Relaxed structures from a DFT study of these cases:
- B in place of one Ir atom in the top plane of the stepped Ir(211) surface
- B in place of one Ir atom 0.7 Å below the stepped Ir(211) surface
- B in place of one Ir atom 2.2 Å below the stepped Ir(211) surface
- B in place of one Ir atom 4.6 Å below the stepped Ir(211) surface

They can include metastable forms, forms that only their symmetry keeps from distorting, and reference structures, such as a clean host or a free molecule. Many lattices were held, and may come from another functional. Learned potentials proposed many of the starting structures, and made any amorphous part.

A slab (1 B and 55 Ir atoms), relaxed in rev-vdW-DF2 with the first 16 atoms held:
56
Lattice="8.6346 0 0 -1.7269 8.4602 0 0 0 23.7" pbc="T T F"
Ir 4.317 1.762 5.5
Ir 6.044 3.878 5.5
Ir -0.864 5.993 5.5
Ir 0.864 8.108 5.5
Ir 6.908 1.41 6.288
Ir 0 3.525 6.288
Ir 1.727 5.64 6.288
Ir 3.454 7.755 6.288
Ir 0.864 1.058 7.076
Ir 2.59 3.173 7.076
Ir 4.317 5.288 7.076
Ir 6.044 7.403 7.076
Ir 3.454 0.705 7.865
Ir 5.181 2.82 7.865
Ir 6.908 4.935 7.865
Ir 0 7.05 7.865
Ir 6.06 0.333 8.625
Ir 7.788 2.451 8.629
Ir 0.885 4.57 8.629
Ir 2.613 6.685 8.623
Ir 1.736 2.105 9.43
Ir 3.466 4.219 9.431
Ir 5.193 6.34 9.431
Ir -1.709 8.451 9.423
Ir 4.328 1.753 10.204
Ir 6.05 3.868 10.204
Ir -0.852 5.989 10.2
Ir 0.875 8.098 10.204
Ir 6.92 1.401 10.968
Ir 0.004 3.521 10.996
Ir 1.734 5.626 10.978
Ir 3.46 7.746 10.995
Ir 0.865 1.056 11.789
Ir 2.59 3.172 11.784
Ir 4.326 5.286 11.773
Ir 6.039 7.402 11.782
Ir 5.176 2.821 12.541
Ir 6.902 4.939 12.529
Ir 0.006 7.05 12.538
Ir 3.458 0.697 12.567
Ir 7.783 2.445 13.311
Ir 0.879 4.575 13.326
Ir 2.611 6.715 13.349
Ir 6.057 0.329 13.359
Ir 1.745 2.103 14.213
Ir 3.476 4.158 14.191
Ir 5.216 6.356 14.214
Ir 6.904 8.445 14.193
Ir 4.331 1.741 14.847
Ir -0.886 6.019 14.845
Ir 0.825 8.119 14.839
Ir 6.063 3.857 14.86
B 3.536 6.021 15.282
Ir 6.899 1.496 15.552
Ir -0.058 3.576 15.573
Ir 1.586 5.633 15.627

A slab (1 B and 55 Ir atoms), relaxed in rev-vdW-DF2 with the first 16 atoms held:
56
Lattice="8.6346 0 0 -1.7269 8.4602 0 0 0 23.7" pbc="T T F"
Ir 4.317 1.762 5.5
Ir 6.044 3.878 5.5
Ir -0.864 5.993 5.5
Ir 0.864 8.108 5.5
Ir 6.908 1.41 6.288
Ir 0 3.525 6.288
Ir 1.727 5.64 6.288
Ir 3.454 7.755 6.288
Ir 0.864 1.058 7.076
Ir 2.59 3.173 7.076
Ir 4.317 5.288 7.076
Ir 6.044 7.403 7.076
Ir 3.454 0.705 7.865
Ir 5.181 2.82 7.865
Ir 6.908 4.935 7.865
Ir 0 7.05 7.865
Ir 6.062 0.333 8.628
Ir 7.79 2.45 8.625
Ir 0.884 4.567 8.625
Ir 2.613 6.684 8.628
Ir 1.74 2.104 9.425
Ir 3.469 4.22 9.429
Ir 5.193 6.335 9.433
Ir -1.714 8.447 9.429
Ir 4.329 1.755 10.209
Ir 6.049 3.869 10.2
Ir -0.854 5.99 10.2
Ir 0.873 8.098 10.209
Ir 6.916 1.409 10.967
Ir -0.005 3.529 11.005
Ir 1.73 5.632 10.966
Ir 3.464 7.746 10.979
Ir 0.873 1.058 11.782
Ir 2.592 3.163 11.782
Ir 4.31 5.286 11.788
Ir 6.044 7.41 11.788
Ir 3.456 0.703 12.544
Ir 5.173 2.824 12.541
Ir 6.903 4.939 12.534
Ir -0.005 7.057 12.54
Ir 7.784 2.43 13.31
Ir 0.903 4.578 13.31
Ir 6.092 0.305 13.396
Ir 2.646 6.66 13.397
Ir 5.241 6.295 14.147
Ir 1.751 2.095 14.198
Ir 3.459 4.233 14.185
Ir 6.905 8.455 14.185
Ir 6.025 3.875 14.848
Ir -0.865 6.013 14.848
Ir 4.342 1.789 14.89
Ir 0.843 8.079 14.89
B 2.951 8.166 14.861
Ir 6.974 1.554 15.604
Ir -0.068 3.581 15.566
Ir 1.599 5.546 15.604

A slab (1 B and 55 Ir atoms), relaxed in rev-vdW-DF2 with the first 16 atoms held:
56
Lattice="8.6346 0 0 -1.7269 8.4602 0 0 0 23.7" pbc="T T F"
Ir 4.317 1.762 5.5
Ir 6.044 3.878 5.5
Ir -0.864 5.993 5.5
Ir 0.864 8.108 5.5
Ir 6.908 1.41 6.288
Ir 0 3.525 6.288
Ir 1.727 5.64 6.288
Ir 3.454 7.755 6.288
Ir 0.864 1.058 7.076
Ir 2.59 3.173 7.076
Ir 4.317 5.288 7.076
Ir 6.044 7.403 7.076
Ir 3.454 0.705 7.865
Ir 5.181 2.82 7.865
Ir 6.908 4.935 7.865
Ir 0 7.05 7.865
Ir 6.061 0.338 8.623
Ir 7.793 2.449 8.617
Ir 0.886 4.564 8.627
Ir 2.613 6.679 8.616
Ir 1.742 2.103 9.437
Ir 3.469 4.217 9.437
Ir 5.188 6.339 9.434
Ir -1.719 8.454 9.434
Ir 4.325 1.756 10.201
Ir 6.06 3.881 10.185
Ir -0.865 5.994 10.215
Ir 0.864 8.091 10.185
Ir 6.909 1.409 10.977
Ir 0.006 3.523 10.98
Ir 1.729 5.633 10.979
Ir 3.455 7.753 10.977
Ir 0.863 1.049 11.787
Ir 2.586 3.175 11.784
Ir 4.325 5.289 11.786
Ir 6.05 7.397 11.791
Ir 6.892 4.93 12.541
Ir 0.001 7.066 12.541
Ir 3.477 0.69 12.58
Ir 5.198 2.799 12.58
Ir 6.073 0.327 13.32
Ir 7.789 2.442 13.327
Ir 0.877 4.571 13.329
Ir 2.618 6.683 13.327
B 3.759 2.217 14.05
Ir 5.198 6.325 14.199
Ir -1.706 8.447 14.2
Ir 1.696 2.073 14.252
Ir 3.487 4.267 14.253
Ir 6.099 3.885 14.872
Ir -0.862 5.991 14.878
Ir 0.865 8.051 14.872
Ir 6.752 1.414 15.538
Ir 3.417 7.906 15.537
Ir -0.035 3.567 15.582
Ir 1.678 5.665 15.582

A slab (1 B and 55 Ir atoms), relaxed in rev-vdW-DF2 with the first 16 atoms held:
56
Lattice="8.6346 0 0 -1.7269 8.4602 0 0 0 23.7" pbc="T T F"
Ir 4.317 1.762 5.5
Ir 6.044 3.878 5.5
Ir -0.864 5.993 5.5
Ir 0.864 8.108 5.5
Ir 6.908 1.41 6.288
Ir 0 3.525 6.288
Ir 1.727 5.64 6.288
Ir 3.454 7.755 6.288
Ir 0.864 1.058 7.076
Ir 2.59 3.173 7.076
Ir 4.317 5.288 7.076
Ir 6.044 7.403 7.076
Ir 3.454 0.705 7.865
Ir 5.181 2.82 7.865
Ir 6.908 4.935 7.865
Ir 0 7.05 7.865
Ir 6.062 0.34 8.624
Ir 7.796 2.453 8.616
Ir 0.89 4.566 8.63
Ir 2.614 6.681 8.62
Ir 1.745 2.103 9.434
Ir 3.472 4.219 9.434
Ir 5.19 6.339 9.431
Ir -1.716 8.456 9.429
Ir 4.321 1.752 10.215
Ir 6.053 3.873 10.195
Ir -0.865 5.991 10.207
Ir 0.863 8.082 10.18
Ir 6.916 1.413 10.966
Ir 0.008 3.533 10.985
Ir 1.733 5.641 10.984
Ir 3.454 7.754 10.976
Ir 0.88 1.061 11.791
Ir 2.608 3.173 11.8
Ir 4.323 5.293 11.789
Ir 6.048 7.413 11.783
Ir 6.901 4.941 12.529
Ir -0.011 7.056 12.528
Ir 3.48 0.721 12.595
Ir 5.178 2.812 12.568
Ir 6.079 0.346 13.29
Ir 7.793 2.455 13.31
Ir 0.904 4.559 13.342
Ir 2.634 6.681 13.362
Ir 8.628 0.01 14.186
Ir 1.825 2.125 14.229
Ir 3.503 4.256 14.16
Ir 5.206 6.35 14.171
B 3.754 1.298 14.694
Ir 6.07 3.876 14.84
Ir -0.897 5.945 14.873
Ir 0.727 8.011 14.872
Ir 6.795 1.49 15.531
Ir 3.228 8.23 15.517
Ir -0.032 3.558 15.58
Ir 1.649 5.689 15.586

A slab (1 B and 55 Ir atoms), relaxed in rev-vdW-DF2 with the first 16 atoms held:
56
Lattice="8.6346 0 0 -1.7269 8.4602 0 0 0 23.7" pbc="T T F"
Ir 4.317 1.762 5.5
Ir 6.044 3.878 5.5
Ir -0.864 5.993 5.5
Ir 0.864 8.108 5.5
Ir 6.908 1.41 6.288
Ir 0 3.525 6.288
Ir 1.727 5.64 6.288
Ir 3.454 7.755 6.288
Ir 0.864 1.058 7.076
Ir 2.59 3.173 7.076
Ir 4.317 5.288 7.076
Ir 6.044 7.403 7.076
Ir 3.454 0.705 7.865
Ir 5.181 2.82 7.865
Ir 6.908 4.935 7.865
Ir 0 7.05 7.865
Ir 6.068 0.333 8.622
Ir 7.787 2.446 8.622
Ir 0.878 4.571 8.616
Ir 2.614 6.687 8.622
Ir 1.74 2.104 9.431
Ir 3.467 4.22 9.431
Ir 5.194 6.342 9.436
Ir -1.721 8.448 9.436
Ir 4.344 1.741 10.212
Ir 6.046 3.869 10.213
Ir -0.862 5.991 10.201
Ir 0.872 8.107 10.212
Ir 6.926 1.398 10.984
Ir 0.013 3.529 10.955
Ir 1.726 5.627 10.955
Ir 3.469 7.74 10.985
Ir 0.848 1.052 11.786
Ir 2.604 3.161 11.786
Ir 4.319 5.305 11.786
Ir 6.022 7.421 11.824
Ir 6.886 4.943 12.527
Ir -0.013 7.069 12.527
Ir 3.514 0.698 12.557
Ir 5.2 2.763 12.557
Ir 7.803 2.491 13.281
Ir 0.874 4.574 13.294
Ir 2.573 6.662 13.281
B 5.386 0.894 13.816
Ir 8.626 0.004 14.162
Ir 1.69 2.127 14.192
Ir 3.434 4.264 14.193
Ir 5.175 6.353 14.162
Ir -0.884 6.009 14.838
Ir 6.024 3.904 14.858
Ir 0.834 8.122 14.858
Ir 4.151 1.898 15.049
Ir 6.81 1.394 15.363
Ir 3.45 7.855 15.362
Ir -0.083 3.58 15.541
Ir 1.656 5.71 15.54

A slab (1 B and 55 Ir atoms), relaxed in rev-vdW-DF2 with the first 16 atoms held:
56
Lattice="8.6346 0 0 -1.7269 8.4602 0 0 0 23.7" pbc="T T F"
Ir 4.317 1.762 5.5
Ir 6.044 3.878 5.5
Ir -0.864 5.993 5.5
Ir 0.864 8.108 5.5
Ir 6.908 1.41 6.288
Ir 0 3.525 6.288
Ir 1.727 5.64 6.288
Ir 3.454 7.755 6.288
Ir 0.864 1.058 7.076
Ir 2.59 3.173 7.076
Ir 4.317 5.288 7.076
Ir 6.044 7.403 7.076
Ir 3.454 0.705 7.865
Ir 5.181 2.82 7.865
Ir 6.908 4.935 7.865
Ir 0 7.05 7.865
Ir 6.063 0.328 8.639
Ir 7.789 2.442 8.622
Ir 0.88 4.566 8.612
Ir 2.615 6.683 8.62
Ir 1.74 2.101 9.429
Ir 3.472 4.224 9.43
Ir 5.194 6.344 9.44
Ir -1.722 8.443 9.449
Ir 4.336 1.753 10.208
Ir 6.057 3.874 10.197
Ir -0.853 5.988 10.193
Ir 0.881 8.099 10.199
Ir 1.723 5.617 10.946
Ir 6.932 1.431 10.993
Ir 0.02 3.52 10.969
Ir 3.469 7.775 11.044
Ir 0.865 1.053 11.789
Ir 2.608 3.169 11.788
Ir 4.333 5.271 11.778
Ir 6.012 7.453 11.89
Ir 3.455 0.73 12.542
Ir 5.195 2.812 12.535
Ir 6.924 4.932 12.51
Ir -0.012 7.051 12.52
B 4.285 7.824 13.146
Ir 7.792 2.439 13.301
Ir 0.882 4.527 13.314
Ir 2.529 6.628 13.286
Ir 0.047 0.017 14.23
Ir 1.757 2.111 14.212
Ir 3.48 4.219 14.213
Ir 5.275 6.272 14.269
Ir 4.352 1.792 14.789
Ir 6.075 3.834 14.836
Ir -0.835 5.987 14.845
Ir 0.896 8.123 14.837
Ir 3.556 7.911 15.259
Ir 6.889 1.434 15.453
Ir 1.696 5.688 15.542
Ir -0.039 3.557 15.565

A slab (1 B and 55 Ir atoms), relaxed in rev-vdW-DF2 with the first 16 atoms held:
56
Lattice="8.6346 0 0 -1.7269 8.4602 0 0 0 23.7" pbc="T T F"
Ir 4.317 1.762 5.5
Ir 6.044 3.878 5.5
Ir -0.864 5.993 5.5
Ir 0.864 8.108 5.5
Ir 6.908 1.41 6.288
Ir 0 3.525 6.288
Ir 1.727 5.64 6.288
Ir 3.454 7.755 6.288
Ir 0.864 1.058 7.076
Ir 2.59 3.173 7.076
Ir 4.317 5.288 7.076
Ir 6.044 7.403 7.076
Ir 3.454 0.705 7.865
Ir 5.181 2.82 7.865
Ir 6.908 4.935 7.865
Ir 0 7.05 7.865
Ir 6.065 0.335 8.629
Ir 7.786 2.444 8.627
Ir 0.875 4.573 8.62
Ir 2.617 6.687 8.627
Ir 1.743 2.108 9.424
Ir 3.464 4.216 9.424
Ir 5.192 6.343 9.436
Ir -1.722 8.45 9.436
Ir 4.34 1.744 10.213
Ir 6.054 3.871 10.2
Ir -0.856 5.987 10.205
Ir 0.872 8.099 10.2
Ir 6.92 1.398 11.014
Ir 0.009 3.521 10.969
Ir 1.733 5.632 10.969
Ir 3.468 7.745 11.014
Ir 0.854 1.06 11.77
Ir 2.598 3.166 11.793
Ir 4.313 5.296 11.77
Ir 6.031 7.414 11.794
Ir 3.485 0.7 12.541
Ir 5.192 2.79 12.541
Ir 6.894 4.948 12.528
Ir -0.016 7.06 12.529
Ir 7.782 2.446 13.305
Ir 0.887 4.563 13.325
Ir 2.613 6.691 13.305
Ir 1.743 2.095 14.202
Ir 3.476 4.218 14.203
Ir 5.193 6.29 14.189
Ir -1.671 8.459 14.189
Ir 4.35 1.735 14.797
Ir 6.032 3.872 14.823
Ir 0.866 8.119 14.823
Ir -0.829 5.963 14.857
Ir 6.848 1.455 15.49
Ir 3.397 7.804 15.49
B 5.483 7.861 15.501
Ir -0.06 3.546 15.554
Ir 1.693 5.694 15.554

A slab (1 B and 55 Ir atoms), relaxed in rev-vdW-DF2 with the first 16 atoms held:
56
Lattice="8.6346 0 0 -1.7269 8.4602 0 0 0 23.7" pbc="T T F"
Ir 4.317 1.762 5.5
Ir 6.044 3.878 5.5
Ir -0.864 5.993 5.5
Ir 0.864 8.108 5.5
Ir 6.908 1.41 6.288
Ir 0 3.525 6.288
Ir 1.727 5.64 6.288
Ir 3.454 7.755 6.288
Ir 0.864 1.058 7.076
Ir 2.59 3.173 7.076
Ir 4.317 5.288 7.076
Ir 6.044 7.403 7.076
Ir 3.454 0.705 7.865
Ir 5.181 2.82 7.865
Ir 6.908 4.935 7.865
Ir 0 7.05 7.865
Ir 6.066 0.332 8.624
Ir 7.795 2.45 8.624
Ir 0.903 4.512 8.649
Ir 2.668 6.673 8.649
Ir 1.742 2.111 9.442
Ir 5.188 6.331 9.442
Ir -1.72 8.454 9.439
Ir 3.469 4.218 9.465
B 1.204 6.067 9.984
Ir 4.328 1.754 10.211
Ir 6.055 3.869 10.211
Ir -0.866 5.954 10.253
Ir 0.901 8.118 10.253
Ir 6.919 1.401 10.989
Ir 0.011 3.488 11.008
Ir 3.492 7.752 11.009
Ir 0.88 1.043 11.799
Ir 2.588 3.191 11.793
Ir 4.299 5.286 11.793
Ir 6.061 7.389 11.799
Ir 5.177 2.823 12.542
Ir 3.461 0.699 12.557
Ir 6.915 4.929 12.557
Ir 0.027 7.028 12.555
Ir 6.085 0.324 13.336
Ir 7.807 2.434 13.336
Ir 0.904 4.583 13.291
Ir 2.598 6.657 13.291
Ir 1.753 2.097 14.207
Ir 3.464 4.222 14.178
Ir 5.204 6.323 14.207
Ir -1.704 8.441 14.193
Ir 4.331 1.761 14.865
Ir 6.048 3.865 14.865
Ir -0.85 5.986 14.875
Ir 0.872 8.096 14.875
Ir 6.864 1.445 15.591
Ir -0.051 3.562 15.553
Ir 1.673 5.684 15.567
Ir 3.407 7.797 15.553

A slab (1 B and 55 Ir atoms), relaxed in rev-vdW-DF2 with the first 16 atoms held:
56
Lattice="8.6346 0 0 -1.7269 8.4602 0 0 0 23.7" pbc="T T F"
Ir 4.317 1.762 5.5
Ir 6.044 3.878 5.5
Ir -0.864 5.993 5.5
Ir 0.864 8.108 5.5
Ir 6.908 1.41 6.288
Ir 0 3.525 6.288
Ir 1.727 5.64 6.288
Ir 3.454 7.755 6.288
Ir 0.864 1.058 7.076
Ir 2.59 3.173 7.076
Ir 4.317 5.288 7.076
Ir 6.044 7.403 7.076
Ir 3.454 0.705 7.865
Ir 5.181 2.82 7.865
Ir 6.908 4.935 7.865
Ir 0 7.05 7.865
Ir 6.064 0.342 8.609
Ir 7.785 2.455 8.619
Ir 2.566 6.683 8.638
Ir 0.871 4.562 8.651
Ir 1.724 2.103 9.44
Ir 3.421 4.189 9.441
Ir 5.213 6.336 9.428
Ir -1.72 8.446 9.438
Ir 4.323 1.763 10.201
Ir 6.061 3.871 10.2
Ir -0.828 5.977 10.212
Ir 0.855 8.087 10.214
B 2.774 5.863 10.545
Ir 6.932 1.421 10.978
Ir 0.011 3.532 10.981
Ir 3.446 7.799 11.002
Ir 0.861 1.05 11.797
Ir 2.566 3.17 11.8
Ir 4.304 5.264 11.839
Ir 6.06 7.401 11.797
Ir 3.43 0.706 12.542
Ir 5.175 2.828 12.533
Ir 6.934 4.944 12.535
Ir 0.015 7.029 12.514
Ir 6.073 0.334 13.314
Ir 7.797 2.447 13.323
Ir 0.896 4.59 13.288
Ir 2.564 6.673 13.306
Ir 1.74 2.096 14.201
Ir 3.443 4.215 14.2
Ir 5.199 6.325 14.191
Ir -1.715 8.443 14.191
Ir 6.048 3.871 14.849
Ir 4.324 1.761 14.851
Ir -0.857 5.994 14.867
Ir 0.86 8.098 14.866
Ir -0.058 3.565 15.547
Ir 3.406 7.807 15.542
Ir 6.854 1.45 15.575
Ir 1.666 5.687 15.567
